Relaxed structures: F-43m BeTe(110) on Pm-3m BaSnO3(100)

3 cells of BeTe(110) on 4 of BaSnO3(100), with [001] along [011]; the film is strained by +3.3% and −2.6% in the plane and −0.6% along its normal. The learned potential PET-MAD placed the film on the substrate, for up to three pairs of terminations. DFT then relaxed up to 6 Å on each side of the interface, with the rest of the substrate held and the rest of the film rigid, and the same atoms of each slab alone.

The interface (20 Ba, 30 Be, 60 O, 20 Sn and 30 Te atoms), relaxed in r2SCAN+rVV10:
160
Lattice="4.1233 4.1233 0 -8.2465 8.2465 0 0 0 53.76" pbc="T T F"
O 2.059 2.06 7.424
O -2.065 6.183 7.424
O 2.059 6.183 7.424
O -2.065 10.307 7.424
Ba -4.122 4.122 7.548
Ba 0.001 4.122 7.548
Ba -8.245 8.245 7.548
Ba -4.122 8.245 7.548
O 0 2.06 9.484
Sn 2.06 2.059 9.463
O -2.061 4.122 9.484
O 2.062 4.122 9.484
O -4.123 6.183 9.484
Sn -2.063 6.183 9.463
O 0 6.183 9.484
Sn 2.061 6.183 9.463
O -6.184 8.245 9.484
O -2.061 8.245 9.484
O -4.123 10.306 9.484
Sn -2.063 10.306 9.463
O -2.063 2.062 11.534
O 2.061 2.062 11.534
O -6.186 6.185 11.534
O -2.063 6.185 11.534
Ba -0.003 4.12 11.562
Ba 4.121 4.12 11.562
Ba -4.126 8.244 11.562
Ba -0.002 8.244 11.562
Sn -2.062 2.062 13.597
O 0 2.062 13.597
Sn 2.062 2.062 13.597
O -2.062 4.123 13.597
O 2.062 4.123 13.597
Sn -6.185 6.185 13.597
O -4.123 6.185 13.597
Sn -2.062 6.185 13.597
O 0 6.185 13.597
O -6.185 8.246 13.597
O -2.062 8.246 13.597
O -4.123 10.308 13.597
Ba 0 0 15.659
O -2.062 2.062 15.659
O 2.062 2.062 15.659
Ba -4.123 4.123 15.659
Ba 0 4.123 15.659
O -6.185 6.185 15.659
O -2.062 6.185 15.659
Ba -4.123 8.246 15.659
Sn -2.062 2.062 17.72
O 0 2.062 17.72
Sn 2.062 2.062 17.72
O -2.062 4.123 17.72
O 2.062 4.123 17.72
Sn -6.185 6.185 17.72
O -4.123 6.185 17.72
Sn -2.062 6.185 17.72
O 0 6.185 17.72
O -6.185 8.246 17.72
O -2.062 8.246 17.72
O -4.123 10.308 17.72
Ba 0 0 19.782
O -2.062 2.062 19.782
O 2.062 2.062 19.782
Ba -4.123 4.123 19.782
Ba 0 4.123 19.782
O -6.185 6.185 19.782
O -2.062 6.185 19.782
Ba -4.123 8.246 19.782
O -0.021 6.196 21.732
O -4.099 10.303 21.735
O 2.064 4.125 21.769
Sn 2.047 6.185 21.824
O -2.051 8.246 21.84
Sn -6.16 10.311 21.833
O 0.003 2.066 21.89
O -2.082 4.152 21.873
Sn -2.046 6.198 21.853
O -6.144 8.228 21.851
Sn -2.071 10.302 21.88
O -4.112 6.185 21.976
Ba 0.024 4.136 23.814
O 1.777 6.177 23.823
Ba -8.199 8.207 23.836
Ba -4.116 8.263 23.897
Ba -0.027 8.268 23.901
O -5.938 10.326 23.852
O -2.26 10.183 24.044
O -1.827 6.351 24.066
O 0.008 2.058 25.427
O -2.022 4.026 25.618
O 2.154 4.116 25.591
O -4.135 6.224 25.621
O -6.14 8.362 25.628
Sn -1.912 2.005 25.807
Sn 1.976 2.127 25.904
Sn -2.218 5.952 26.045
Sn -6.108 6.408 26.162
O -1.957 8.54 26.741
O -4.095 10.6 26.67
O 0.518 6.037 26.811
Be 0.482 5.303 28.139
Be -4.571 10.457 28.137
Be -2.304 8.147 28.18
Te 1.108 2.879 28.487
Te -4.751 8.013 28.517
Te -1.812 5.726 28.754
Be -0.058 1.673 30.292
Te 1.649 6.201 30.261
Te -3.862 11.632 30.292
Be -3.011 4.407 30.424
Te -1.236 8.963 30.369
Be -5.617 7.212 30.541
Te 0.91 2.73 32.307
Be 0.613 5.153 32.264
Te -1.824 5.491 32.317
Be -2.19 7.896 32.33
Be -4.926 10.672 32.293
Te -4.572 8.272 32.405
Be -0.112 1.717 34.298
Be -2.861 4.465 34.298
Te 1.597 6.175 34.297
Be -5.61 7.214 34.298
Te -1.152 8.924 34.297
Te -3.901 11.673 34.297
Te 0.91 2.739 36.281
Be 0.575 5.153 36.282
Te -1.839 5.488 36.281
Be -2.174 7.902 36.282
Te -4.588 8.237 36.281
Be -4.922 10.65 36.282
Be -0.112 1.717 38.266
Be -2.861 4.465 38.266
Te 1.597 6.175 38.266
Be -5.61 7.214 38.266
Te -1.152 8.924 38.266
Te -3.901 11.673 38.266
Te 0.91 2.739 40.25
Te -1.839 5.488 40.25
Te -4.588 8.237 40.25
Be 0.575 5.153 40.251
Be -2.174 7.902 40.251
Be -4.922 10.65 40.251
Be -0.121 1.712 42.21
Be -2.87 4.46 42.21
Te 1.588 6.168 42.23
Be -5.618 7.209 42.21
Te -1.161 8.917 42.23
Te -3.909 11.666 42.23
Te 0.911 2.745 44.189
Te -1.838 5.494 44.189
Te -4.587 8.243 44.189
Be 0.577 5.162 44.26
Be -2.172 7.91 44.26
Be -4.921 10.659 44.26
Be -0.406 1.426 45.669
Be -3.155 4.175 45.669
Be -5.904 6.924 45.669
Te 1.525 6.105 46.312
Te -1.224 8.854 46.312
Te -3.973 11.603 46.312

The strained slab of F-43m BeTe(110) alone (30 Be and 30 Te atoms), relaxed in r2SCAN+rVV10:
60
Lattice="4.1233 4.1233 0 -8.2465 8.2465 0 0 0 32" pbc="T T F"
Te 0.876 2.7 6.962
Te -1.873 5.449 6.962
Te -4.622 8.197 6.962
Be 0.319 4.893 7.603
Be -2.429 7.641 7.603
Be -5.179 10.39 7.604
Be -0.072 1.756 9.015
Be -2.821 4.505 9.014
Be -5.57 7.254 9.014
Te 1.637 6.212 9.084
Te -1.112 8.961 9.084
Te -3.861 11.71 9.084
Te 0.94 2.764 11.043
Te -1.809 5.512 11.043
Te -4.558 8.261 11.043
Be 0.605 5.179 11.063
Be -2.144 7.928 11.063
Be -4.893 10.677 11.063
Be -0.073 1.748 13.024
Be -2.822 4.497 13.024
Te 1.636 6.206 13.023
Be -5.571 7.245 13.024
Te -1.113 8.955 13.023
Te -3.862 11.704 13.023
Te 0.949 2.77 15.008
Be 0.614 5.184 15.008
Te -1.8 5.519 15.008
Be -2.135 7.933 15.008
Te -4.549 8.268 15.008
Be -4.884 10.681 15.008
Be -0.073 1.748 16.992
Be -2.822 4.497 16.992
Te 1.636 6.206 16.992
Be -5.571 7.245 16.992
Te -1.113 8.955 16.992
Te -3.862 11.704 16.992
Te 0.949 2.77 18.976
Be 0.614 5.184 18.977
Te -1.8 5.519 18.976
Be -2.135 7.933 18.977
Te -4.549 8.268 18.976
Be -4.884 10.681 18.977
Be -0.082 1.743 20.936
Be -2.831 4.492 20.936
Be -5.58 7.24 20.936
Te 1.627 6.2 20.956
Te -1.122 8.948 20.956
Te -3.871 11.697 20.956
Te 0.95 2.776 22.915
Te -1.799 5.525 22.915
Te -4.548 8.274 22.915
Be 0.616 5.193 22.986
Be -2.133 7.941 22.986
Be -4.882 10.69 22.986
Be -0.367 1.457 24.396
Be -3.116 4.206 24.396
Be -5.865 6.955 24.396
Te 1.563 6.136 25.038
Te -1.185 8.885 25.038
Te -3.934 11.634 25.038

The interface (20 Ba, 30 Be, 60 O, 20 Sn and 30 Te atoms), relaxed in r2SCAN+rVV10:
160
Lattice="4.1233 4.1233 0 -8.2465 8.2465 0 0 0 53.76" pbc="T T F"
O -0.001 2.059 6.983
Sn 2.06 2.06 7.001
O -2.059 4.122 6.983
O 2.064 4.122 6.983
O -4.124 6.182 6.983
Sn -2.063 6.184 7.001
O -0.001 6.182 6.983
Sn 2.06 6.184 7.001
O -6.182 8.245 6.983
O -2.059 8.245 6.983
O -4.124 10.306 6.983
Sn -2.063 10.307 7.001
O 2.062 2.061 9.027
Ba -0.002 4.12 8.974
O -2.062 6.184 9.027
O 2.062 6.184 9.027
Ba -4.125 8.243 8.974
Ba -0.002 8.243 8.974
O -2.062 10.307 9.027
Ba -4.125 12.366 8.974
O 0.001 2.061 11.084
O -2.059 4.122 11.084
O 2.064 4.122 11.084
O -4.122 6.184 11.084
Sn -2.061 6.183 11.089
O 0.001 6.184 11.084
Sn 2.062 6.183 11.089
O -6.183 8.245 11.084
O -2.059 8.245 11.084
Sn -6.184 10.306 11.089
O -4.123 10.308 11.084
Sn -2.061 10.306 11.089
Ba 0 0 13.144
O -2.062 2.062 13.144
O 2.062 2.062 13.144
Ba -4.123 4.123 13.144
Ba 0 4.123 13.144
O -6.185 6.185 13.144
O -2.062 6.185 13.144
Ba -4.123 8.246 13.144
Sn -2.062 2.062 15.206
O 0 2.062 15.206
Sn 2.062 2.062 15.206
O -2.062 4.123 15.206
O 2.062 4.123 15.206
Sn -6.185 6.185 15.206
O -4.123 6.185 15.206
Sn -2.062 6.185 15.206
O 0 6.185 15.206
O -6.185 8.246 15.206
O -2.062 8.246 15.206
O -4.123 10.308 15.206
Ba 0 0 17.267
O -2.062 2.062 17.267
O 2.062 2.062 17.267
Ba -4.123 4.123 17.267
Ba 0 4.123 17.267
O -6.185 6.185 17.267
O -2.062 6.185 17.267
Ba -4.123 8.246 17.267
Sn -2.062 2.062 19.329
O 0 2.062 19.329
Sn 2.062 2.062 19.329
O -2.062 4.123 19.329
O 2.062 4.123 19.329
Sn -6.185 6.185 19.329
O -4.123 6.185 19.329
Sn -2.062 6.185 19.329
O 0 6.185 19.329
O -6.185 8.246 19.329
O -2.062 8.246 19.329
O -4.123 10.308 19.329
O -2.049 2.066 21.384
Ba -4.123 4.125 21.369
Ba 0.002 4.123 21.363
O -6.181 6.195 21.391
O -2.071 6.183 21.383
Ba -8.243 8.247 21.373
Ba -4.123 8.248 21.369
O -6.185 10.3 21.389
O 0.006 2.065 23.445
O -2.063 4.126 23.432
O 2.073 4.123 23.417
O -4.119 6.191 23.447
O 0.002 6.184 23.4
O -2.058 8.247 23.421
O -4.121 10.306 23.436
Sn -2.059 2.063 23.458
Sn -6.184 6.184 23.47
Sn -2.057 6.188 23.458
O -6.185 8.25 23.459
Sn -6.179 10.313 23.471
Ba 0.011 4.139 25.33
Ba 0.007 0.009 25.398
Ba -4.115 8.242 25.364
Ba 0 8.239 25.376
O 2.074 2.088 25.516
O -2.027 6.2 25.499
O 2.034 6.17 25.487
O -2.068 10.287 25.503
Te -3.188 5.789 28.696
Te -5.952 8.536 28.714
Te -0.449 3.019 28.759
Be 1.783 2.507 29.295
Be -0.988 5.245 29.322
Be -3.752 7.976 29.349
Be -1.404 2.075 30.799
Te 3.075 3.794 30.82
Be -4.139 4.846 30.761
Te 0.314 6.551 30.82
Be -6.883 7.578 30.774
Te -2.433 9.29 30.821
Be 2.033 2.756 32.809
Te -0.385 3.092 32.799
Be -0.721 5.51 32.811
Te -3.137 5.838 32.792
Be -3.464 8.255 32.813
Te -5.881 8.587 32.794
Be -1.402 2.072 34.781
Te 3.056 3.782 34.78
Be -4.151 4.821 34.781
Te 0.307 6.531 34.78
Be -6.9 7.57 34.781
Te -2.442 9.28 34.78
Be 2.034 2.759 36.765
Te -0.38 3.095 36.764
Be -0.715 5.508 36.765
Te -3.129 5.843 36.764
Be -3.464 8.257 36.765
Te -5.878 8.592 36.764
Be -1.402 2.072 38.749
Te 3.056 3.782 38.749
Be -4.151 4.821 38.749
Te 0.307 6.531 38.749
Be -6.9 7.57 38.749
Te -2.442 9.28 38.749
Be 2.034 2.759 40.734
Te -0.38 3.095 40.733
Be -0.715 5.508 40.734
Te -3.129 5.843 40.733
Be -3.464 8.257 40.734
Te -5.878 8.592 40.733
Be -1.411 2.067 42.693
Te 3.047 3.775 42.714
Be -4.16 4.816 42.693
Te 0.298 6.524 42.714
Be -6.909 7.565 42.693
Te -2.451 9.273 42.714
Be 2.036 2.768 44.743
Te -0.379 3.101 44.672
Be -0.713 5.517 44.743
Te -3.128 5.85 44.672
Be -3.462 8.266 44.743
Te -5.877 8.598 44.672
Be -1.696 1.781 46.153
Be -4.445 4.53 46.153
Be -7.194 7.279 46.153
Te 2.983 3.712 46.795
Te 0.235 6.461 46.795
Te -2.514 9.209 46.795
